Relaxed structures from a DFT study of these cases:
- GeO2 (P42/mnm)
- rutile GeO2; stress-free
- anatase GeO2; stress-free
- brookite GeO2; stress-free
- α-PbO2-type GeO2; stress-free

They can include metastable forms, forms that only their symmetry keeps from distorting, and reference structures, such as a clean host or a free molecule. Many lattices were held, and may come from another functional. Learned potentials proposed many of the starting structures, and made any amorphous part.

A crystal, started in the brookite structure (GeO2), relaxed in PBEsol with the lattice free:
{"group": "Pbca", "cell": {"a": 5.004, "b": 8.821, "c": 5.321}, "sites": [["Ge", "8c", 0.1303, 0.129, 0.3911], ["O", "8c", 0.0417, 0.7339, 0.3833], ["O", "8c", 0.1757, 0.5106, 0.1541]]}

A crystal, started in the brookite structure (GeO2), loosely relaxed in r2SCAN+rVV10 with the lattice free:
{"group": "Pbca", "cell": {"a": 4.982, "b": 8.778, "c": 5.293}, "sites": [["Ge", "8c", 0.1302, 0.1291, 0.391], ["O", "8c", 0.0415, 0.734, 0.3839], ["O", "8c", 0.1776, 0.5104, 0.1536]]}

A crystal, started in the brookite structure (GeO2), loosely relaxed in LDA with the lattice free:
{"group": "Pbca", "cell": {"a": 4.966, "b": 8.744, "c": 5.271}, "sites": [["Ge", "8c", 0.1313, 0.1291, 0.3915], ["O", "8c", 0.0406, 0.7341, 0.3834], ["O", "8c", 0.1761, 0.5107, 0.1544]]}

A crystal, started in the columbite structure (GeO2), relaxed in PBEsol with the lattice free:
{"group": "Pbcn", "cell": {"a": 4.325, "b": 5.345, "c": 4.788}, "sites": [["Ge", "4c", 0, 0.3413, 0.75], ["O", "8d", 0.2326, 0.3881, 0.4214]]}

A crystal, started in the columbite structure (GeO2), loosely relaxed in LDA with the lattice free:
{"group": "Pbcn", "cell": {"a": 4.287, "b": 5.298, "c": 4.754}, "sites": [["Ge", "4c", 0, 0.3412, 0.75], ["O", "8d", 0.2327, 0.3882, 0.421]]}
